Relaxed structures: Cmcm Hf3AlN(001) on Fm-3m LaTe(100)

8 cells of Hf3AlN(001) on 7 of LaTe(100), with [100] along [001]; the film is strained by −0.1% and −1.9% in the plane and +1.3% along its normal. The learned potential PET-MAD placed the film on the substrate, for up to three pairs of terminations. DFT then relaxed up to 6 Å on each side of the interface, with the rest of the substrate held and the rest of the film rigid, and the same atoms of each slab alone.

The interface (24 Al, 72 Hf, 28 La, 24 N and 28 Te atoms), relaxed in r2SCAN+rVV10:
176
Lattice="4.5725 4.5725 0 -18.2899 13.7174 0 0 0 38.4" pbc="T T F"
Te -4.557 4.565 7.149
Te 0.015 4.565 7.149
Te -9.13 9.137 7.149
Te -4.557 9.137 7.149
Te -18.275 13.71 7.149
Te -13.702 13.71 7.149
Te -9.13 13.71 7.149
La -2.271 2.28 7.562
La -6.843 6.853 7.562
La -2.271 6.853 7.562
La -11.416 11.425 7.562
La -6.843 11.425 7.562
La -15.988 15.998 7.562
La -11.416 15.998 7.562
La -4.565 4.566 10.482
La 0.008 4.566 10.482
La -9.137 9.139 10.482
La -4.565 9.139 10.482
La -18.282 13.711 10.482
La -13.71 13.711 10.482
La -9.137 13.711 10.482
Te -2.278 2.281 10.637
Te -6.85 6.853 10.637
Te -2.278 6.853 10.637
Te -11.423 11.426 10.637
Te -6.85 11.426 10.637
Te -15.995 15.998 10.637
Te -11.423 15.998 10.637
Te -0.032 4.543 13.701
La -6.91 6.843 13.723
Te -4.609 9.112 13.707
Te -9.072 13.771 13.699
La -2.317 2.253 13.824
La -2.332 6.818 13.8
Te -9.179 9.148 13.839
Te -18.258 13.736 13.842
Te -13.652 13.796 13.761
Te -4.615 4.533 13.92
La -6.884 11.427 13.868
La -15.965 16.02 13.919
La -11.344 16.057 13.858
La -11.393 11.515 13.967
Te -6.834 6.654 16.795
La -0.094 4.407 16.879
La -4.901 9.304 16.901
La -9.275 13.817 16.895
Te -2.452 2.185 17.026
Te -2.444 6.923 16.987
Te -15.618 12.029 17.009
La -12.991 14.078 17
Te -7.128 11.514 17.071
La -0.044 0.085 17.232
La -9.101 8.886 17.239
Te -15.845 15.929 17.223
La -4.516 4.485 17.402
Te -11.396 11.281 17.431
Hf -6.639 6.2 19.636
Hf -11.742 9.015 19.625
Hf -9.359 11.38 19.626
Hf -14.752 14.144 19.571
Hf -1.455 3.308 19.684
Hf 0.877 5.662 19.7
Hf -12.347 16.435 19.705
Hf -4.254 8.415 19.796
N -4.452 6.254 19.908
N -9.539 9.164 19.861
N -12.505 14.285 19.864
N 0.69 3.486 19.966
N 3.027 5.724 19.962
N -2.11 8.617 19.986
Hf -2.178 6.362 20.069
N -7.278 11.474 20.131
N -14.772 12.022 20.075
Hf 2.881 3.561 20.297
Hf -5.105 11.551 20.338
Hf -12.608 12.125 20.263
Hf -10.28 14.412 20.334
Hf 0.596 1.277 20.395
Hf -7.372 9.288 20.371
Hf -4.544 4.139 20.518
Hf -1.929 1.513 22.246
Hf 0.437 3.743 22.236
Al -2.326 4.358 22.203
Al -0.193 6.497 22.21
Hf -4.714 6.624 22.218
Al -7.525 7.119 22.193
Hf -2.459 8.88 22.236
Al -5.247 9.422 22.244
Hf -9.876 9.477 22.19
Al -12.666 10.016 22.178
Al -10.45 12.25 22.163
Hf -15.066 12.362 22.245
Hf -12.76 14.584 22.206
Al -15.52 15.157 22.181
Al -13.293 17.389 22.224
Hf -7.642 11.805 22.262
Hf 0.633 1.235 24.074
Hf 2.916 3.531 24.102
Hf -4.504 4.094 24.056
Hf -2.238 6.398 24.146
Hf -7.373 9.251 24.083
Hf -5.089 11.538 24.088
Hf -12.522 12.101 24.084
Hf -10.226 14.382 24.067
N 0.734 3.425 24.448
N 3.02 5.712 24.448
N -4.41 6.283 24.448
N -2.124 8.57 24.448
N -9.554 9.141 24.448
N -7.268 11.427 24.448
N -14.698 11.999 24.448
N -12.412 14.285 24.448
Hf -1.443 3.318 24.788
Hf 0.844 5.605 24.788
Hf -6.587 6.176 24.788
Hf -4.3 8.463 24.788
Hf -11.731 9.034 24.788
Hf -9.445 11.32 24.788
Hf -14.588 14.178 24.788
Hf -12.302 16.464 24.788
Hf 1.044 3.119 26.678
Al -3.58 3.172 26.667
Hf 3.331 5.405 26.678
Al -1.294 5.458 26.667
Hf -4.1 5.977 26.678
Al -6.438 8.316 26.667
Hf -1.813 8.263 26.678
Hf -9.244 8.835 26.678
Al -4.152 10.602 26.667
Hf -6.957 11.121 26.678
Al -11.582 11.174 26.667
Hf -14.388 11.693 26.678
Al -9.296 13.46 26.667
Al -16.726 14.032 26.667
Hf -12.101 13.979 26.678
Al -14.44 16.318 26.667
Hf -1.452 3.329 28.555
Hf 0.835 5.615 28.555
Hf -6.596 6.187 28.555
Hf -4.309 8.473 28.555
Hf -11.74 9.044 28.555
Hf -9.454 11.331 28.555
Hf -14.598 14.188 28.555
Hf -12.311 16.475 28.555
N 0.724 3.437 28.87
N 3.011 5.723 28.87
N -4.42 6.295 28.87
N -2.133 8.581 28.87
N -9.564 9.152 28.87
N -7.277 11.439 28.87
N -14.708 12.01 28.87
N -12.421 14.296 28.87
Hf 0.627 1.246 29.26
Hf 2.913 3.533 29.26
Hf -4.517 4.104 29.26
Hf -2.231 6.39 29.26
Hf -7.375 9.248 29.26
Hf -5.089 11.534 29.26
Hf -12.519 12.106 29.26
Hf -10.233 14.392 29.26
Hf -1.897 1.48 31.02
Hf 0.389 3.767 31.02
Hf -4.755 6.624 31.02
Hf -2.469 8.911 31.02
Hf -9.899 9.482 31.02
Hf -7.613 11.768 31.02
Hf -15.043 12.34 31.02
Hf -12.757 14.626 31.02
Al -2.445 4.319 31.263
Al -0.159 6.605 31.263
Al -7.589 7.176 31.263
Al -5.303 9.463 31.263
Al -12.733 10.034 31.263
Al -10.447 12.32 31.263
Al -15.591 15.178 31.263
Al -13.305 17.465 31.263

The strained slab of Cmcm Hf3AlN(001) alone (24 Al, 72 Hf and 24 N atoms), relaxed in r2SCAN+rVV10:
120
Lattice="4.5725 4.5725 0 -18.2899 13.7174 0 0 0 25.6" pbc="T T F"
Hf -1.47 3.376 7.023
Hf 0.816 5.663 7.023
Hf -6.614 6.234 7.023
Hf -4.328 8.52 7.023
Hf -11.758 9.092 7.023
Hf -9.472 11.378 7.023
Hf -14.616 14.236 7.023
Hf -12.33 16.522 7.023
N -1.595 1.214 7.195
N 0.692 3.5 7.195
N -4.452 6.358 7.195
N -2.166 8.645 7.195
N -9.597 9.216 7.195
N -7.31 11.502 7.195
N -14.741 12.074 7.195
N -12.454 14.36 7.195
Hf 0.595 1.31 7.651
Hf 2.881 3.597 7.651
Hf -4.549 4.168 7.652
Hf -2.263 6.455 7.651
Hf -7.407 9.312 7.651
Hf -5.121 11.598 7.651
Hf -12.551 12.17 7.651
Hf -10.265 14.456 7.651
Hf -1.886 1.505 9.531
Hf 0.4 3.791 9.531
Al -2.403 4.309 9.515
Hf -4.744 6.649 9.531
Al -0.117 6.595 9.515
Al -7.547 7.166 9.515
Hf -2.457 8.935 9.531
Hf -9.888 9.507 9.531
Al -5.261 9.452 9.515
Al -12.691 10.024 9.515
Hf -7.601 11.793 9.531
Al -10.405 12.31 9.515
Hf -15.032 12.365 9.531
Hf -12.745 14.651 9.531
Al -15.549 15.168 9.515
Al -13.263 17.454 9.515
Hf 0.633 1.272 11.409
Hf 2.919 3.558 11.409
Hf -4.511 4.13 11.409
Hf -2.225 6.416 11.409
Hf -7.369 9.274 11.409
Hf -5.083 11.56 11.409
Hf -12.513 12.132 11.409
Hf -10.227 14.418 11.409
N -1.547 1.166 11.756
N 0.739 3.452 11.756
N -4.405 6.31 11.756
N -2.119 8.596 11.756
N -9.549 9.168 11.756
N -7.263 11.454 11.756
N -14.693 12.025 11.756
N -12.407 14.312 11.756
Hf -1.438 3.345 12.096
Hf 0.849 5.631 12.096
Hf -6.582 6.203 12.096
Hf -4.295 8.489 12.096
Hf -11.726 9.061 12.096
Hf -9.439 11.347 12.096
Hf -14.583 14.205 12.096
Hf -12.297 16.491 12.096
Hf 1.049 3.146 13.986
Al -3.575 3.199 13.975
Hf 3.336 5.432 13.986
Al -1.289 5.485 13.975
Hf -4.095 6.004 13.986
Al -6.433 8.342 13.975
Hf -1.808 8.29 13.986
Hf -9.239 8.861 13.986
Al -4.147 10.629 13.975
Hf -6.952 11.148 13.986
Al -11.577 11.2 13.975
Hf -14.383 11.719 13.986
Al -9.291 13.487 13.975
Hf -12.096 14.005 13.986
Al -16.721 14.058 13.975
Al -14.435 16.344 13.975
Hf -1.446 3.355 15.863
Hf 0.84 5.641 15.863
Hf -6.591 6.213 15.863
Hf -4.304 8.499 15.863
Hf -11.735 9.071 15.863
Hf -9.448 11.357 15.863
Hf -14.592 14.215 15.863
Hf -12.306 16.501 15.863
N -1.557 1.177 16.178
N 0.729 3.463 16.178
N -4.415 6.321 16.178
N -2.128 8.607 16.178
N -9.558 9.179 16.178
N -7.272 11.465 16.178
N -14.703 12.037 16.178
N -12.416 14.323 16.178
Hf 0.632 1.273 16.568
Hf 2.918 3.559 16.568
Hf -4.512 4.131 16.568
Hf -2.226 6.417 16.568
Hf -7.37 9.275 16.568
Hf -5.084 11.561 16.568
Hf -12.514 12.132 16.568
Hf -10.228 14.419 16.568
Hf -1.892 1.507 18.328
Hf 0.394 3.793 18.328
Hf -4.75 6.651 18.328
Hf -2.463 8.937 18.328
Hf -9.894 9.509 18.328
Hf -7.608 11.795 18.328
Hf -15.038 12.366 18.328
Hf -12.752 14.653 18.328
Al -2.44 4.345 18.571
Al -0.154 6.631 18.571
Al -7.584 7.203 18.571
Al -5.298 9.489 18.571
Al -12.728 10.061 18.571
Al -10.442 12.347 18.571
Al -15.586 15.205 18.571
Al -13.3 17.491 18.571

The interface (24 Al, 72 Hf, 28 La, 24 N and 28 Te atoms), relaxed in r2SCAN+rVV10:
176
Lattice="4.5725 4.5725 0 -18.2899 13.7174 0 0 0 38.4" pbc="T T F"
Te -4.557 4.565 7.169
Te 0.015 4.565 7.169
Te -9.13 9.137 7.169
Te -4.557 9.137 7.169
Te -18.275 13.71 7.169
Te -13.702 13.71 7.169
Te -9.13 13.71 7.169
La -2.271 2.28 7.581
La -6.843 6.853 7.581
La -2.271 6.853 7.581
La -11.416 11.425 7.581
La -6.843 11.425 7.581
La -15.988 15.998 7.581
La -11.416 15.998 7.581
La -4.565 4.566 10.501
La 0.008 4.566 10.501
La -9.137 9.139 10.501
La -4.565 9.139 10.501
La -18.282 13.711 10.501
La -13.71 13.711 10.501
La -9.137 13.711 10.501
Te -2.278 2.281 10.656
Te -6.85 6.853 10.656
Te -2.278 6.853 10.656
Te -11.423 11.426 10.656
Te -6.85 11.426 10.656
Te -15.995 15.998 10.656
Te -11.423 15.998 10.656
Te 0.013 0.021 13.688
Te -4.501 4.66 13.711
Te -9.216 9.051 13.709
Te 0.061 4.659 13.845
La -2.222 6.95 13.814
Te -13.719 13.709 13.814
Te -9.225 13.652 13.829
La -11.448 16.004 13.809
La 2.289 2.333 13.908
La -2.221 2.373 13.873
Te -4.545 9.181 13.857
La -6.946 11.348 13.902
La -6.837 6.9 14.002
La -11.485 11.337 13.981
La 0.001 0.44 16.855
La -4.693 4.974 16.923
Te -1.985 6.856 16.911
La -9.455 9.112 16.903
Te -11.424 16.262 16.907
Te -2.569 2.532 17.062
Te -6.759 11.043 17.092
La -9.34 12.966 17.141
La -13.589 13.91 17.143
Te -15.767 16.204 17.181
La -0.025 4.426 17.251
Te -6.872 7.298 17.295
La -4.096 9.202 17.268
Te -12.005 11.092 17.261
Al -1.225 1.976 19.719
Al -6.869 12.617 19.732
Al -6.263 5.035 19.782
Al -4.254 7.049 19.765
Hf -6.501 9.488 19.804
Al -9.347 10.061 19.842
Al -12.035 15.224 19.812
Hf -3.449 4.255 19.906
Hf -1.325 6.775 19.861
Hf -8.608 7.28 19.858
Hf -11.573 12.403 19.947
Al -14.436 12.913 19.924
Hf -9.142 14.762 19.916
Hf -16.72 15.239 19.932
Hf -14.323 17.453 19.938
Al 1.23 4.404 19.99
Hf -3.898 9.283 21.592
Hf -0.997 4.157 21.675
Hf -9 12.202 21.663
Hf -14.149 15.009 21.75
Hf 1.248 6.462 21.782
Hf -6.208 7.048 21.796
Hf -11.318 9.935 21.83
Hf -16.458 12.734 21.794
N -8.393 6.921 22.049
N -6.08 9.239 22.029
N -3.213 4.084 22.084
N -0.937 6.348 22.07
N -11.197 12.113 22.133
N -8.934 14.386 22.114
N -16.35 14.927 22.128
N -14.079 17.206 22.127
Hf -5.985 11.406 22.325
Hf -0.244 1.095 22.434
Hf -3.107 6.25 22.384
Hf -0.832 8.535 22.397
Hf -8.265 9.126 22.372
Hf 2.048 3.371 22.47
Hf -13.382 11.988 22.47
Hf -11.088 14.262 22.456
Al -0.114 3.253 24.308
Hf -2.908 3.766 24.304
Al 2.187 5.534 24.324
Al -5.24 6.098 24.31
Hf -0.621 6.053 24.308
Hf -8.063 6.623 24.286
Al -2.97 8.395 24.276
Al -10.364 8.934 24.31
Hf -5.773 8.923 24.286
Al -8.078 11.241 24.281
Al -15.523 11.816 24.335
Hf -10.873 11.755 24.331
Hf -8.602 14.045 24.33
Al -13.239 14.119 24.329
Hf -16.035 14.606 24.332
Hf -13.75 16.902 24.334
Hf -0.258 1.122 26.206
Hf 2.028 3.408 26.206
Hf -3.116 6.266 26.206
Hf -0.83 8.552 26.206
Hf -8.26 9.124 26.206
Hf -5.974 11.41 26.206
Hf -13.404 11.982 26.206
Hf -11.118 14.268 26.206
N -3.224 4.086 26.547
N -0.938 6.373 26.547
N -8.368 6.944 26.547
N -6.082 9.23 26.547
N -11.226 12.088 26.547
N -8.94 14.374 26.547
N -16.37 14.946 26.547
N -14.084 17.232 26.547
Hf -1.042 4.192 26.875
Hf 1.244 6.479 26.875
Hf -6.186 7.05 26.875
Hf -3.9 9.337 26.875
Hf -11.33 9.908 26.875
Hf -9.044 12.194 26.875
Hf -16.474 12.766 26.875
Hf -14.188 15.052 26.875
Al -1.21 2.078 28.783
Hf -3.524 4.391 28.775
Al 1.076 4.364 28.783
Al -6.354 4.936 28.783
Hf -1.238 6.677 28.775
Hf -8.668 7.248 28.775
Al -4.068 7.222 28.783
Hf -6.381 9.535 28.775
Al -9.212 10.08 28.783
Hf -11.525 12.392 28.775
Al -6.926 12.366 28.783
Al -14.356 12.937 28.783
Hf -9.239 14.679 28.775
Al -12.07 15.224 28.783
Hf -16.669 15.25 28.775
Hf -14.383 17.537 28.775
Hf -1.063 4.215 30.686
Hf 1.224 6.501 30.686
Hf -6.207 7.073 30.686
Hf -3.92 9.359 30.686
Hf -11.351 9.931 30.686
Hf -9.064 12.217 30.686
Hf -16.495 12.788 30.686
Hf -14.208 15.075 30.686
N -3.262 4.126 31.117
N -0.976 6.412 31.117
N -8.406 6.984 31.117
N -6.12 9.27 31.117
N -11.264 12.128 31.117
N -8.978 14.414 31.117
N -16.408 14.986 31.117
N -14.122 17.272 31.117
Hf -0.277 1.141 31.267
Hf 2.01 3.428 31.267
Hf -3.134 6.285 31.267
Hf -0.848 8.572 31.267
Hf -8.278 9.143 31.267
Hf -5.992 11.43 31.267
Hf -13.422 12.001 31.267
Hf -11.136 14.287 31.267

The strained slab of Cmcm Hf3AlN(001) alone (24 Al, 72 Hf and 24 N atoms), relaxed in r2SCAN+rVV10:
120
Lattice="4.5725 4.5725 0 -18.2899 13.7174 0 0 0 25.6" pbc="T T F"
Al -1.189 2.074 7.044
Al 1.097 4.359 7.044
Al -6.334 4.931 7.045
Al -4.047 7.218 7.045
Al -9.191 10.075 7.045
Al -6.905 12.361 7.045
Al -14.335 12.933 7.045
Al -12.049 15.219 7.045
Hf -3.516 4.4 7.271
Hf -1.23 6.686 7.271
Hf -8.66 7.257 7.271
Hf -6.373 9.544 7.271
Hf -11.518 12.401 7.271
Hf -9.232 14.688 7.271
Hf -16.662 15.259 7.271
Hf -14.376 17.546 7.271
Hf -1.002 4.172 9.026
Hf 1.285 6.458 9.025
Hf -6.146 7.029 9.026
Hf -3.859 9.316 9.026
Hf -11.29 9.887 9.026
Hf -9.003 12.173 9.026
Hf -16.434 12.745 9.025
Hf -14.147 15.031 9.026
N -3.202 4.086 9.408
N -0.915 6.372 9.408
N -8.346 6.943 9.409
N -6.06 9.23 9.408
N -11.204 12.088 9.409
N -8.917 14.374 9.409
N -16.348 14.945 9.409
N -14.061 17.231 9.409
Hf -0.234 1.118 9.748
Hf 2.052 3.404 9.748
Hf -3.092 6.262 9.748
Hf -0.805 8.548 9.748
Hf -8.236 9.12 9.748
Hf -5.95 11.406 9.748
Hf -13.38 11.977 9.748
Hf -11.094 14.264 9.748
Al -0.08 3.25 11.621
Hf -2.875 3.759 11.617
Al 2.206 5.537 11.621
Hf -0.588 6.045 11.617
Al -5.224 6.108 11.621
Hf -8.019 6.617 11.617
Al -2.938 8.394 11.621
Hf -5.732 8.903 11.617
Al -10.368 8.966 11.621
Al -8.082 11.252 11.621
Al -15.512 11.824 11.621
Hf -10.876 11.761 11.617
Hf -8.59 14.047 11.617
Al -13.226 14.11 11.621
Hf -16.02 14.619 11.617
Hf -13.734 16.905 11.617
Hf -0.232 1.117 13.51
Hf 2.054 3.403 13.51
Hf -3.09 6.261 13.51
Hf -0.804 8.547 13.51
Hf -8.234 9.119 13.51
Hf -5.948 11.405 13.51
Hf -13.378 11.976 13.51
Hf -11.092 14.263 13.51
N -3.198 4.081 13.851
N -0.912 6.367 13.851
N -8.342 6.939 13.851
N -6.056 9.225 13.851
N -11.2 12.083 13.851
N -8.914 14.369 13.851
N -16.344 14.941 13.851
N -14.058 17.227 13.851
Hf -1.016 4.187 14.179
Hf 1.27 6.474 14.179
Hf -6.16 7.045 14.179
Hf -3.874 9.331 14.179
Hf -11.304 9.903 14.179
Hf -9.018 12.189 14.179
Hf -16.448 12.761 14.179
Hf -14.162 15.047 14.179
Al -1.184 2.073 16.087
Hf -3.498 4.385 16.079
Al 1.102 4.359 16.087
Al -6.328 4.93 16.087
Hf -1.212 6.672 16.079
Hf -8.642 7.243 16.079
Al -4.042 7.217 16.087
Hf -6.356 9.53 16.079
Al -9.186 10.074 16.087
Hf -11.5 12.387 16.079
Al -6.9 12.361 16.087
Al -14.33 12.932 16.087
Hf -9.214 14.674 16.079
Hf -16.644 15.245 16.079
Al -12.044 15.219 16.087
Hf -14.357 17.531 16.079
Hf -1.037 4.21 17.99
Hf 1.249 6.496 17.99
Hf -6.181 7.068 17.99
Hf -3.895 9.354 17.99
Hf -11.325 9.925 17.99
Hf -9.039 12.212 17.99
Hf -16.469 12.783 17.99
Hf -14.183 15.069 17.99
N -3.236 4.121 18.421
N -0.95 6.407 18.421
N -8.38 6.979 18.421
N -6.094 9.265 18.421
N -11.238 12.123 18.421
N -8.952 14.409 18.421
N -16.382 14.98 18.421
N -14.096 17.267 18.421
Hf -0.251 1.136 18.571
Hf 2.035 3.423 18.571
Hf -3.109 6.28 18.571
Hf -0.822 8.566 18.571
Hf -8.253 9.138 18.571
Hf -5.966 11.424 18.571
Hf -13.397 11.996 18.571
Hf -11.11 14.282 18.571
